Relaxed point defects in CdAlSeSb (I212121)

Each is one defect in a periodic cell, named by the atoms that it adds and removes. Nearby atoms may have rearranged, and its site needn't be the most stable one. Unless it was free, the lattice is the bulk crystal's, which may come from another functional.

One Se vacancy (Al12Cd12Sb12Se11, charge +2), relaxed in r2SCAN:
47
Lattice="9.6206 3.1399 5.7608 9.6206 -3.1399 -5.7608 0 12.5598 0" pbc="T T T"
Cd 9.201 -1.219 -4.546
Cd 9.599 4.575 -4.356
Se 7.637 6.145 -2.951
Se 4.916 3.139 -2.885
Se 11.496 3.139 -2.885
Se 5.032 9.419 -2.885
Se 7.637 0.13 -2.82
Se 14.334 6.172 -2.824
Al 12.85 4.664 -1.553
Al 6.37 10.996 -1.565
Al 6.294 4.648 -1.547
Cd 3.114 1.524 -1.364
Cd 16.145 1.638 -1.369
Cd 9.597 1.701 -1.417
Cd 3.171 7.861 -1.351
Cd 16.178 7.952 -1.395
Cd 9.201 7.49 -1.225
Al 13.21 11.502 -1.225
Sb 11.239 6.1 -0.073
Sb 11.124 12.408 -0.082
Sb 14.423 3.29 0.001
Sb 7.97 3.359 0.006
Sb 4.804 6.127 -0.008
Sb 17.59 6.056 -0.016
Sb 8.022 9.639 -0.049
Sb 14.422 9.577 -0.036
Sb 17.638 12.334 0.039
Sb 4.804 12.403 0.025
Sb 1.618 3.318 0.067
Sb 1.503 9.569 0.071
Al 3.589 10.478 1.215
Cd 12.785 1.559 1.345
Cd 6.555 1.468 1.388
Cd 6.521 7.785 1.362
Cd 12.731 7.898 1.356
Al 9.655 4.707 1.497
Al 3.23 4.754 1.544
Al 15.914 4.769 1.539
Al 9.673 10.928 1.524
Al 15.989 10.978 1.557
Se 4.715 3.247 2.815
Se 10.99 3.139 2.854
Se 8.352 6.279 2.875
Se 10.991 9.419 2.902
Se 8.396 12.558 2.875
Al 9.67 14.187 4.226
Al 9.656 7.847 4.255

One Se vacancy (Al12Cd12Sb12Se11, charge -2), relaxed in r2SCAN:
47
Lattice="9.6206 3.1399 5.7608 9.6206 -3.1399 -5.7608 0 12.5598 0" pbc="T T T"
Cd 9.638 4.831 -4.39
Al 12.881 8.317 -3.787
Cd 9.947 10.307 -3.837
Se 14.158 -0.088 -2.911
Se 7.654 -0.035 -2.924
Se 11.503 3.138 -2.878
Se 4.961 3.156 -2.883
Se 7.656 6.315 -2.898
Se 5.024 9.425 -2.895
Se 14.182 6.368 -2.847
Al 12.81 10.503 -2.057
Cd 9.707 8.324 -1.823
Al 6.359 4.73 -1.586
Al 12.784 4.805 -1.579
Al 6.39 10.979 -1.518
Cd 9.56 1.391 -1.375
Cd 16.002 1.604 -1.422
Cd 3.133 1.558 -1.288
Cd 16.104 7.85 -1.311
Cd 3.208 8.046 -1.126
Sb 11.274 12.058 -0.284
Sb 11.084 6.316 -0.248
Sb 8.066 3.352 -0.094
Sb 14.422 9.634 -0.084
Sb 14.367 3.374 -0.045
Sb 4.745 6.046 0.034
Sb 7.962 9.539 0.047
Sb 4.828 12.38 0.029
Sb 17.649 12.484 -0.017
Sb 17.679 6.082 0.081
Sb 1.425 3.084 0.28
Sb 1.668 9.918 0.267
Cd 12.794 1.394 1.101
Cd 6.452 1.623 1.31
Cd 12.77 7.901 1.291
Al 9.676 4.789 1.421
Cd 6.346 7.82 1.436
Al 9.666 10.914 1.512
Al 16.01 11.028 1.461
Al 3.155 4.608 1.56
Al 15.967 4.709 1.579
Se 11.019 3.138 2.752
Se 8.351 6.282 2.868
Se 8.425 12.563 2.871
Se 11.014 9.413 3.009
Al 9.66 14.203 4.243
Al 9.66 7.757 4.344

One Se vacancy (Al12Cd12Sb12Se11, charge -1, atomic moments summing to 0.4 μB), relaxed in r2SCAN:
47
Lattice="9.6206 3.1399 5.7608 9.6206 -3.1399 -5.7608 0 12.5598 0" pbc="T T T"
Cd 9.63 4.805 -4.405
Cd 10.016 10.364 -3.876
Al 12.816 8.254 -3.828
Se 14.178 -0.062 -2.872
Se 7.651 -0.044 -2.915
Se 11.496 3.134 -2.88
Se 4.96 3.158 -2.883
Se 7.645 6.315 -2.914
Se 14.173 6.365 -2.878
Se 4.998 9.426 -2.892
Al 12.775 10.599 -2.001
Cd 9.717 8.225 -1.806
Al 6.359 4.723 -1.583
Al 12.796 4.791 -1.598
Al 6.356 10.995 -1.521
Cd 9.56 1.415 -1.381
Cd 3.146 1.556 -1.311
Cd 16.063 1.637 -1.327
Cd 16.097 7.83 -1.339
Cd 3.205 8.011 -1.155
Sb 11.11 6.284 -0.228
Sb 11.267 12.11 -0.244
Sb 8.054 3.348 -0.091
Sb 14.41 9.611 -0.115
Sb 14.369 3.387 -0.033
Sb 4.745 6.043 0.024
Sb 8.001 9.579 -0.016
Sb 17.664 6.077 0.073
Sb 4.81 12.399 0.068
Sb 17.686 12.444 0.053
Sb 1.655 9.869 0.227
Sb 1.467 3.107 0.258
Cd 12.809 1.424 1.128
Cd 6.449 1.637 1.329
Cd 12.768 7.9 1.301
Al 9.657 4.777 1.426
Cd 6.387 7.816 1.352
Al 9.675 10.925 1.524
Al 15.974 11.019 1.475
Al 3.175 4.623 1.58
Al 15.97 4.715 1.586
Se 11.007 3.147 2.765
Se 8.336 6.282 2.868
Se 8.398 12.564 2.87
Se 11.003 9.401 2.998
Al 9.665 14.19 4.234
Al 9.647 7.759 4.341

One Sb vacancy (Al12Cd12Sb11Se12, charge +3), relaxed in r2SCAN:
47
Lattice="9.6206 3.1399 5.7608 9.6206 -3.1399 -5.7608 0 12.5598 0" pbc="T T T"
Cd 9.619 4.812 -4.399
Cd 9.324 -1.941 -3.899
Se 5.073 3.119 -2.98
Se 14.2 -0.058 -2.911
Se 11.503 3.168 -2.852
Se 7.736 6.266 -2.888
Se 14.2 6.304 -2.871
Se 5.09 9.436 -2.869
Se 7.773 0.012 -2.796
Se 11.499 9.452 -2.818
Cd 3.494 1.226 -1.807
Al 6.423 4.652 -1.584
Al 12.831 4.782 -1.529
Al 6.375 11.003 -1.477
Al 12.842 11.007 -1.486
Cd 9.538 7.831 -1.361
Cd 3.193 7.98 -1.379
Cd 9.647 1.592 -1.304
Cd 15.969 1.582 -1.34
Cd 16.098 7.804 -1.313
Sb 4.677 6.011 -0.17
Sb 17.623 12.392 -0.059
Sb 14.38 3.338 0.01
Sb 8.026 3.355 -0.012
Sb 11.212 6.15 -0.032
Sb 7.977 9.605 0.03
Sb 14.491 9.621 -0.019
Sb 1.607 9.678 0.02
Sb 11.221 12.365 0.016
Sb 17.747 6.031 0.095
Sb 4.821 12.419 0.106
Cd 6.241 7.838 1.243
Cd 12.841 7.888 1.273
Cd 6.57 1.531 1.381
Cd 12.85 1.512 1.378
Al 16.06 4.631 1.508
Al 9.637 4.757 1.473
Al 9.609 11.002 1.535
Al 16.047 11.004 1.545
Al 3.199 11.007 1.588
Al 3.604 5.02 1.924
Se 10.956 3.198 2.838
Se 8.203 6.249 2.815
Se 10.969 9.41 2.854
Se 8.311 12.554 2.93
Al 9.23 8.128 3.812
Al 9.66 14.166 4.208

One Sb vacancy (Al12Cd12Sb11Se12, charge -3), relaxed in r2SCAN:
47
Lattice="9.6206 3.1399 5.7608 9.6206 -3.1399 -5.7608 0 12.5598 0" pbc="T T T"
Cd 10.047 -0.388 -4.786
Cd 9.66 4.544 -4.452
Se 11.54 2.993 -2.971
Se 7.649 0.012 -2.876
Se 5.172 3.22 -2.926
Se 7.842 6.318 -2.872
Se 14.155 6.288 -2.894
Se 11.546 9.42 -2.861
Se 14.297 -0.088 -2.758
Se 5.054 9.405 -2.843
Al 12.784 4.65 -1.616
Al 6.463 4.759 -1.568
Cd 9.659 1.493 -1.463
Al 12.917 10.893 -1.491
Al 6.245 11.12 -1.494
Cd 3.133 7.71 -1.35
Cd 16.116 7.775 -1.289
Cd 9.646 7.946 -1.335
Cd 16.135 1.515 -1.223
Cd 2.757 2.7 -1.048
Sb 4.483 0.054 -0.194
Sb 8.033 3.25 -0.072
Sb 17.757 5.872 -0.131
Sb 14.403 3.326 -0.006
Sb 4.7 5.898 0.039
Sb 11.215 6.058 -0.01
Sb 1.588 9.574 0.005
Sb 7.919 9.676 0.013
Sb 11.236 12.294 0.015
Sb 14.542 9.589 0.097
Sb 17.943 12.609 0.262
Cd 6.275 7.819 1.25
Cd 6.327 1.498 1.27
Cd 12.749 1.602 1.398
Al 3.054 4.109 1.4
Cd 12.84 7.818 1.404
Al 9.601 4.609 1.521
Al 16.04 4.74 1.524
Al 3.222 11.038 1.512
Al 9.613 10.93 1.608
Al 16.17 11.114 1.552
Se 8.192 6.172 2.762
Se 10.922 3.134 2.937
Se 10.918 9.266 2.905
Se 8.264 12.567 2.895
Al 9.814 7.25 4.302
Al 9.562 14.177 4.285

One Sb vacancy (Al12Cd12Sb11Se12, charge -1), relaxed in r2SCAN:
47
Lattice="9.6206 3.1399 5.7608 9.6206 -3.1399 -5.7608 0 12.5598 0" pbc="T T T"
Cd 10.46 -0.859 -4.379
Cd 9.605 4.628 -4.425
Al 12.483 1.151 -4.043
Se 5.116 3.125 -2.95
Se 7.73 -0.042 -2.892
Se 14.186 6.325 -2.91
Se 5.05 9.418 -2.856
Se 11.451 3.105 -2.85
Se 7.776 6.301 -2.823
Se 11.542 9.412 -2.796
Se 14.219 -0.033 -2.736
Al 6.368 4.681 -1.573
Al 12.814 4.739 -1.588
Al 12.952 10.884 -1.451
Al 6.21 11.163 -1.516
Cd 9.599 1.485 -1.372
Cd 2.425 2.31 -1.385
Cd 16.269 7.674 -1.31
Cd 3.144 7.756 -1.347
Cd 9.529 7.953 -1.256
Cd 16.181 1.59 -1.231
Sb 4.428 0.154 -0.199
Sb 17.928 5.759 -0.075
Sb 7.997 3.285 -0.047
Sb 14.409 3.337 -0.027
Sb 4.511 5.754 0.003
Sb 11.235 6.146 -0.012
Sb 1.581 9.594 0.004
Sb 14.728 9.612 0.014
Sb 11.215 12.262 0.008
Sb 7.76 9.651 0.076
Sb 18.024 0.144 0.246
Cd 6.291 1.562 1.3
Cd 12.784 1.555 1.333
Cd 6.137 7.686 1.257
Cd 12.987 7.874 1.286
Al 9.616 4.659 1.466
Al 16.091 4.671 1.51
Al 3.203 11.066 1.494
Al 9.529 10.953 1.567
Al 16.235 11.166 1.585
Se 10.939 3.136 2.848
Se 8.26 6.227 2.751
Se 10.982 9.356 2.779
Se 8.246 12.609 2.896
Al 9.995 7.432 4.023
Al 9.598 14.21 4.268

One Sb vacancy (Al12Cd12Sb11Se12, charge -2, atomic moments summing to 0.4 μB), relaxed in r2SCAN:
47
Lattice="9.6206 3.1399 5.7608 9.6206 -3.1399 -5.7608 0 12.5598 0" pbc="T T T"
Cd 10.177 -0.552 -4.673
Cd 9.642 4.58 -4.437
Se 7.69 -0.01 -2.875
Se 11.507 3.038 -2.916
Se 5.145 3.184 -2.941
Se 7.812 6.32 -2.855
Se 14.174 6.306 -2.906
Se 11.519 9.431 -2.857
Se 14.237 -0.067 -2.763
Se 5.046 9.416 -2.849
Al 6.43 4.726 -1.578
Al 12.803 4.698 -1.601
Al 12.918 10.875 -1.485
Al 6.231 11.137 -1.503
Cd 9.646 1.488 -1.406
Cd 3.139 7.734 -1.343
Cd 16.191 7.715 -1.293
Cd 9.605 7.963 -1.316
Cd 16.128 1.54 -1.247
Cd 2.674 2.547 -1.166
Sb 4.47 0.104 -0.184
Sb 8.026 3.274 -0.06
Sb 17.84 5.804 -0.084
Sb 14.399 3.328 -0.013
Sb 4.61 5.819 0.014
Sb 11.224 6.104 -0.015
Sb 1.584 9.587 0.005
Sb 14.63 9.6 0.049
Sb 7.843 9.653 0.043
Sb 11.227 12.26 0.023
Sb 17.967 12.659 0.235
Cd 6.332 1.527 1.292
Cd 6.218 7.737 1.259
Cd 12.896 7.862 1.345
Cd 12.745 1.586 1.373
Al 2.937 4.195 1.538
Al 9.625 4.63 1.501
Al 16.055 4.698 1.528
Al 3.204 11.058 1.51
Al 9.569 10.923 1.596
Al 16.193 11.148 1.565
Se 8.24 6.188 2.77
Se 10.946 3.137 2.908
Se 10.943 9.286 2.867
Se 8.256 12.577 2.903
Al 9.919 7.317 4.198
Al 9.584 14.197 4.27

One Cd vacancy (Al12Cd11Sb12Se12, charge -2), relaxed in r2SCAN:
47
Lattice="9.6206 3.1399 5.7608 9.6206 -3.1399 -5.7608 0 12.5598 0" pbc="T T T"
Cd 9.616 4.695 -4.43
Se 7.698 0.014 -2.967
Se 14.181 0.006 -2.876
Se 11.481 3.111 -2.912
Se 5.016 3.162 -2.853
Se 14.212 6.224 -2.896
Se 7.771 6.291 -2.903
Se 5.088 9.421 -2.912
Se 11.552 9.389 -2.947
Al 6.419 4.729 -1.582
Al 12.818 4.674 -1.578
Al 12.835 10.942 -1.601
Al 6.411 11.046 -1.603
Cd 9.533 1.478 -1.449
Cd 3.222 7.855 -1.376
Cd 16.043 7.876 -1.36
Cd 9.686 7.951 -1.442
Cd 16.119 1.456 -1.222
Cd 3.032 1.617 -1.195
Sb 8.032 3.334 -0.04
Sb 14.431 3.319 -0.028
Sb 4.789 6.05 -0.013
Sb 11.222 6.106 -0.049
Sb 17.611 6.068 -0.021
Sb 1.611 9.618 -0.02
Sb 8 9.63 -0.028
Sb 14.464 9.661 0.003
Sb 11.205 12.334 -0.046
Sb 4.788 12.366 -0.03
Sb 1.303 3.127 0.289
Sb 17.929 12.585 0.255
Cd 12.811 1.549 1.324
Cd 6.383 1.593 1.335
Cd 6.451 7.791 1.331
Cd 12.848 7.863 1.333
Al 3.124 4.608 1.447
Al 16.154 11.082 1.445
Al 9.635 4.715 1.526
Al 15.977 4.733 1.57
Al 3.248 10.953 1.561
Al 9.618 10.978 1.551
Se 10.951 3.122 2.856
Se 8.308 6.276 2.878
Se 10.962 9.395 2.893
Se 8.288 12.584 2.881
Al 9.695 7.772 4.301
Al 9.552 14.204 4.29

One Cd vacancy (Al12Cd11Sb12Se12, charge -1, atomic moments summing to 0.5 μB), relaxed in r2SCAN:
47
Lattice="9.6206 3.1399 5.7608 9.6206 -3.1399 -5.7608 0 12.5598 0" pbc="T T T"
Cd 9.613 4.703 -4.432
Se 7.721 -0.005 -2.984
Se 14.171 0.002 -2.857
Se 5.008 3.146 -2.855
Se 11.449 3.104 -2.884
Se 14.215 6.228 -2.887
Se 7.774 6.307 -2.874
Se 5.095 9.439 -2.886
Se 11.553 9.406 -2.946
Al 6.4 4.72 -1.573
Al 12.82 4.677 -1.574
Al 12.83 10.938 -1.569
Al 6.44 11.048 -1.583
Cd 9.501 1.452 -1.423
Cd 3.197 7.857 -1.38
Cd 16.044 7.885 -1.364
Cd 9.713 7.958 -1.418
Cd 3.11 1.524 -1.274
Cd 16.099 1.53 -1.281
Sb 8.035 3.345 -0.042
Sb 14.412 3.313 -0.018
Sb 4.705 5.995 -0.026
Sb 11.258 6.131 -0.038
Sb 17.592 6.076 0
Sb 1.618 9.627 -0.003
Sb 7.994 9.602 -0.013
Sb 14.528 9.719 0.015
Sb 11.18 12.311 -0.031
Sb 4.829 12.355 0.006
Sb 1.359 3.102 0.143
Sb 17.922 12.628 0.166
Cd 12.798 1.527 1.307
Cd 6.405 1.607 1.349
Cd 6.375 7.777 1.294
Cd 12.896 7.897 1.33
Al 3.085 4.585 1.547
Al 9.648 4.733 1.502
Al 16.186 11.127 1.534
Al 15.972 4.712 1.575
Al 3.255 10.96 1.578
Al 9.601 10.955 1.577
Se 10.975 3.132 2.826
Se 8.267 6.272 2.831
Se 10.957 9.365 2.903
Se 8.299 12.596 2.901
Al 9.596 7.781 4.261
Al 9.618 14.206 4.26

One Al vacancy (Al11Cd12Sb12Se12, charge -3), relaxed in r2SCAN:
47
Lattice="9.6206 3.1399 5.7608 9.6206 -3.1399 -5.7608 0 12.5598 0" pbc="T T T"
Cd 9.613 4.697 -4.448
Cd 9.628 -1.604 -4.216
Se 14.259 0.025 -2.872
Se 5.06 3.121 -2.884
Se 11.532 3.147 -2.902
Se 7.736 6.269 -2.891
Se 14.177 6.322 -2.913
Se 5.013 9.37 -2.889
Se 7.697 -0.011 -2.846
Se 11.54 9.423 -2.82
Al 6.405 4.695 -1.562
Al 12.847 4.765 -1.602
Al 6.426 10.839 -1.506
Al 12.824 11.105 -1.484
Cd 3.037 7.716 -1.418
Cd 16.197 8.014 -1.418
Cd 3.137 1.513 -1.347
Cd 9.751 1.466 -1.252
Cd 16.097 1.641 -1.346
Cd 9.447 7.942 -1.225
Sb 8.031 3.304 -0.057
Sb 11.196 6.106 -0.069
Sb 17.636 6.055 -0.054
Sb 14.401 3.361 -0.007
Sb 4.819 6.107 -0.015
Sb 1.577 9.641 -0.036
Sb 14.416 9.578 -0.012
Sb 4.812 12.349 -0.035
Sb 1.603 3.273 0.118
Sb 17.636 12.411 0.087
Sb 8.198 9.927 0.178
Sb 11.046 12.076 0.152
Cd 12.741 1.438 1.094
Cd 6.497 7.998 1.095
Cd 6.459 1.523 1.39
Cd 12.759 7.862 1.412
Al 9.626 4.699 1.507
Al 16.044 4.699 1.549
Al 3.191 11.014 1.538
Al 15.984 10.975 1.548
Al 3.271 4.703 1.558
Se 10.932 3.126 2.845
Se 8.248 12.674 2.833
Se 8.331 6.278 2.857
Se 11.009 9.28 2.872
Al 9.737 7.806 4.229
Al 9.51 14.156 4.202

One Al vacancy (Al11Cd12Sb12Se12, charge -2, atomic moments summing to 0.5 μB), relaxed in r2SCAN:
47
Lattice="9.6206 3.1399 5.7608 9.6206 -3.1399 -5.7608 0 12.5598 0" pbc="T T T"
Cd 9.562 4.681 -4.46
Cd 9.665 -1.58 -4.282
Se 7.71 0.04 -2.924
Se 5.05 3.142 -2.863
Se 11.5 3.136 -2.913
Se 7.734 6.289 -2.898
Se 14.217 6.273 -2.888
Se 11.548 9.355 -2.898
Se 14.196 0.012 -2.823
Se 5.039 9.396 -2.838
Al 12.831 4.718 -1.585
Al 6.472 10.96 -1.559
Al 6.407 4.727 -1.546
Al 12.785 10.985 -1.53
Cd 3.045 7.667 -1.365
Cd 16.211 8.063 -1.406
Cd 3.158 1.506 -1.333
Cd 9.666 1.525 -1.341
Cd 16.08 1.637 -1.314
Cd 9.53 7.909 -1.327
Sb 17.587 6.042 -0.085
Sb 11.212 6.104 -0.059
Sb 8.002 3.313 -0.032
Sb 14.306 3.262 0.042
Sb 1.565 9.602 -0.042
Sb 14.403 9.587 0.015
Sb 8.313 9.953 0.041
Sb 10.936 12.06 0.011
Sb 4.835 12.344 -0.015
Sb 1.648 3.316 0.093
Sb 4.911 6.188 0.059
Sb 17.648 12.414 0.081
Cd 12.632 1.361 1.29
Cd 6.633 8.048 1.267
Cd 6.431 1.547 1.439
Cd 12.768 7.849 1.441
Al 9.627 4.7 1.496
Al 15.966 4.707 1.512
Al 3.234 10.927 1.506
Al 3.3 4.732 1.568
Al 15.982 11.01 1.551
Se 8.258 12.676 2.813
Se 10.932 3.123 2.867
Se 8.335 6.284 2.879
Se 11.014 9.308 2.86
Al 9.743 7.836 4.226
Al 9.51 14.138 4.207

One interstitial Sb atom (Al12Cd12Sb13Se12, charge +1), relaxed in r2SCAN:
49
Lattice="9.6206 3.1399 5.7608 9.6206 -3.1399 -5.7608 0 12.5598 0" pbc="T T T"
Cd 9.729 -1.709 -4.458
Cd 9.709 4.625 -4.428
Se 7.972 -0.15 -2.896
Se 14.15 0.037 -2.913
Se 11.555 3.116 -2.899
Se 14.154 6.219 -2.888
Se 7.949 6.397 -2.95
Se 5.123 9.416 -2.899
Se 11.557 9.41 -2.907
Se 5.728 2.939 -2.624
Al 6.664 4.902 -1.566
Al 6.481 10.962 -1.586
Al 12.842 11.02 -1.553
Al 12.859 4.679 -1.506
Cd 9.664 1.608 -1.366
Cd 15.985 1.607 -1.392
Cd 3.257 7.965 -1.364
Cd 9.709 7.961 -1.374
Cd 2.732 0.832 -1.303
Cd 15.909 7.725 -1.325
Sb 1.633 3.303 -0.114
Sb 4.81 6.076 -0.14
Sb 17.606 12.395 -0.075
Sb 8.067 3.377 -0.004
Sb 11.246 6.113 0.032
Sb 17.64 6.065 0.002
Sb 1.554 9.632 -0.029
Sb 7.982 9.564 0.014
Sb 14.466 9.654 -0.01
Sb 4.859 12.318 -0.02
Sb 11.167 12.323 -0.008
Sb 14.429 3.318 0.084
Cd 12.881 1.429 1.313
Cd 6.303 1.708 1.272
Cd 6.344 7.806 1.331
Cd 12.372 8.531 1.281
Al 16.251 4.514 1.532
Al 3.245 4.709 1.452
Al 3.236 10.939 1.508
Al 16.092 11.021 1.533
Al 9.425 11.091 1.539
Al 9.608 4.711 1.563
Se 10.724 2.844 2.716
Sb 12.776 6.246 2.851
Se 8.252 6.276 2.855
Se 7.985 12.542 2.856
Se 10.719 9.67 3.008
Al 9.553 7.85 4.185
Al 9.423 13.984 4.18

One interstitial Sb atom (Al12Cd12Sb13Se12, charge +3), relaxed in r2SCAN:
49
Lattice="9.6206 3.1399 5.7608 9.6206 -3.1399 -5.7608 0 12.5598 0" pbc="T T T"
Cd 9.599 -1.667 -4.381
Cd 9.611 4.794 -4.421
Se 5.162 3.36 -2.983
Se 7.78 -0.016 -2.904
Se 14.105 0.051 -2.948
Se 14.116 6.281 -2.873
Se 7.842 6.469 -2.945
Se 5.027 9.433 -2.866
Se 11.44 9.453 -2.851
Se 11.364 3.24 -2.802
Al 6.516 4.961 -1.669
Al 6.398 11.013 -1.615
Al 12.752 4.781 -1.486
Al 12.781 11.041 -1.55
Cd 9.518 1.583 -1.358
Cd 15.945 1.692 -1.364
Cd 3.092 7.915 -1.42
Cd 9.58 7.962 -1.304
Cd 15.871 7.722 -1.25
Cd 2.356 0.837 -1.083
Sb 4.616 2.95 -0.282
Sb 17.541 12.437 -0.089
Sb 1.58 3.379 0.006
Sb 7.894 3.391 -0.028
Sb 4.72 6.136 -0.046
Sb 11.119 6.128 0.029
Sb 17.665 6.096 0.05
Sb 1.592 9.711 -0.003
Sb 7.893 9.654 0.039
Sb 14.391 9.666 -0.01
Sb 4.799 12.425 0.013
Sb 11.148 12.401 -0.027
Sb 14.351 3.404 0.053
Cd 12.89 1.472 1.298
Cd 12.702 7.952 1.305
Cd 6.366 7.842 1.419
Cd 6.757 1.312 1.497
Al 16.065 4.689 1.546
Al 9.595 10.971 1.514
Al 15.996 11.07 1.506
Al 9.492 4.779 1.552
Al 3.157 11.025 1.621
Al 3.084 4.863 1.687
Se 10.709 2.943 2.664
Se 8.215 6.332 2.911
Se 10.948 9.452 2.86
Se 8.262 12.355 3.036
Al 9.589 7.913 4.153
Al 9.486 14.079 4.229

One interstitial Sb atom (Al12Cd12Sb13Se12, charge -1), loosely relaxed in r2SCAN:
49
Lattice="9.6206 3.1399 5.7608 9.6206 -3.1399 -5.7608 0 12.5598 0" pbc="T T T"
Cd 9.55 -1.566 -4.509
Sb 9.289 6.413 -4.148
Cd 9.716 3.76 -3.792
Se 11.638 9.558 -3.074
Se 7.68 -0.056 -2.973
Se 4.946 3.07 -2.96
Se 14.346 -0.059 -2.905
Se 14.183 6.307 -2.892
Se 11.718 2.754 -2.476
Se 6.911 6.711 -2.432
Cd 9.736 7.993 -1.786
Al 6.106 4.668 -1.555
Al 12.85 4.778 -1.612
Al 6.358 10.971 -1.589
Al 12.951 10.975 -1.636
Cd 3.197 1.5 -1.391
Cd 16.078 1.691 -1.411
Cd 9.4 1.289 -1.287
Cd 3.03 7.616 -1.338
Cd 17.07 8.65 -0.491
Sb 8.019 3.42 -0.231
Sb 11.144 6.183 -0.208
Sb 8.057 9.564 -0.154
Sb 1.801 9.8 -0.239
Sb 14.471 9.556 -0.084
Sb 11.272 12.282 -0.052
Sb 1.623 3.291 -0.024
Sb 14.398 3.378 -0.046
Sb 17.664 5.983 -0.043
Sb 4.931 12.443 -0.003
Sb 17.52 12.379 -0.019
Sb 4.678 6.026 0.163
Cd 12.834 7.786 1.198
Cd 6.567 1.633 1.298
Cd 12.702 1.678 1.276
Al 9.581 4.832 1.349
Cd 6.318 7.962 1.27
Al 16 4.703 1.482
Al 9.62 10.942 1.466
Al 3.347 11.016 1.487
Al 3.216 4.54 1.65
Al 15.66 11.189 1.553
Se 10.934 3.328 2.729
Se 8.254 6.32 2.759
Se 10.938 9.333 2.784
Se 8.42 12.661 2.823
Se 14.384 12.76 2.901
Al 9.683 14.318 4.128
Al 9.635 7.777 4.166

One interstitial Sb atom (Al12Cd12Sb13Se12, charge -3), loosely relaxed in r2SCAN:
49
Lattice="9.6206 3.1399 5.7608 9.6206 -3.1399 -5.7608 0 12.5598 0" pbc="T T T"
Cd 9.4 -1.441 -4.346
Sb 7.306 3.896 -4.257
Cd 9.899 4.589 -4.266
Se 14.196 0.044 -2.861
Se 13.892 6.375 -2.922
Se 5.032 9.501 -2.865
Se 11.393 9.611 -2.904
Se 7.556 -0.008 -2.805
Se 11.586 3 -2.805
Se 7.872 6.815 -2.7
Se 4.539 2.924 -2.497
Al 6.527 4.773 -1.841
Al 12.808 4.745 -1.594
Cd 16.152 1.769 -1.509
Al 12.826 11.047 -1.528
Cd 9.457 1.5 -1.381
Al 6.357 10.967 -1.401
Cd 9.724 8.113 -1.26
Cd 16.352 8.172 -1.309
Cd 3.361 7.9 -1.237
Cd 2.844 1.423 -1.095
Sb 7.997 3.391 -0.08
Sb 11.214 6.095 -0.062
Sb 17.597 12.454 -0.094
Sb 14.446 3.376 -0.04
Sb 5.018 6.09 0.008
Sb 1.553 9.611 -0.031
Sb 14.433 9.655 0.023
Sb 11.151 12.364 -0.036
Sb 1.426 3.473 0.119
Sb 4.717 12.349 0.129
Sb 7.94 9.603 0.183
Cd 12.883 1.519 1.237
Cd 6.32 1.701 1.276
Al 9.817 4.473 1.437
Cd 12.999 7.66 1.375
Al 3.3 4.72 1.467
Al 3.008 11.042 1.602
Al 9.652 10.958 1.605
Al 16.061 11.11 1.568
Cd 6.481 7.774 1.739
Al 15.705 4.792 1.799
Se 8.634 5.979 2.786
Se 11.191 9.483 2.842
Se 8.373 12.727 2.757
Se 11.127 2.978 2.867
Al 9.715 7.888 3.979
Al 9.626 14.171 4.198
Sb 7.307 8.671 4.313

One interstitial Sb atom (Al12Cd12Sb13Se12, charge +2, atomic moments summing to 0.5 μB), relaxed in r2SCAN:
49
Lattice="9.6206 3.1399 5.7608 9.6206 -3.1399 -5.7608 0 12.5598 0" pbc="T T T"
Cd 9.788 -1.769 -4.548
Cd 9.715 4.649 -4.425
Se 8.023 -0.17 -2.954
Se 14.153 0.047 -2.923
Se 11.546 3.11 -2.91
Se 14.145 6.208 -2.881
Se 7.994 6.422 -2.926
Se 5.133 9.423 -2.902
Se 11.586 9.425 -2.929
Se 5.721 2.876 -2.469
Al 6.671 4.938 -1.577
Al 6.515 10.969 -1.62
Al 12.849 4.664 -1.505
Al 12.86 11.026 -1.543
Cd 2.742 0.692 -1.368
Cd 9.675 1.576 -1.397
Cd 15.942 1.637 -1.391
Cd 3.251 7.997 -1.375
Cd 9.757 8.057 -1.355
Cd 15.907 7.704 -1.331
Sb 1.677 3.336 -0.222
Sb 4.804 6.097 -0.165
Sb 8.086 3.374 -0.051
Sb 17.565 12.399 -0.099
Sb 17.628 6.077 0.05
Sb 7.964 9.572 0.031
Sb 14.475 9.639 0.001
Sb 1.546 9.654 -0.037
Sb 4.893 12.318 -0.023
Sb 11.167 12.311 -0.008
Sb 14.408 3.336 0.125
Sb 11.234 6.1 0.075
Cd 12.875 1.413 1.314
Cd 6.322 1.727 1.281
Cd 6.324 7.808 1.333
Al 3.26 4.728 1.438
Cd 12.423 8.561 1.393
Al 3.256 10.932 1.493
Al 9.416 11.1 1.539
Al 16.24 4.524 1.572
Al 9.561 4.72 1.594
Al 16.103 11.016 1.554
Se 10.666 2.816 2.677
Sb 12.779 6.186 2.874
Se 8.198 6.287 2.864
Se 7.957 12.528 2.854
Se 10.695 9.684 3.032
Al 9.501 7.873 4.175
Al 9.382 13.973 4.176
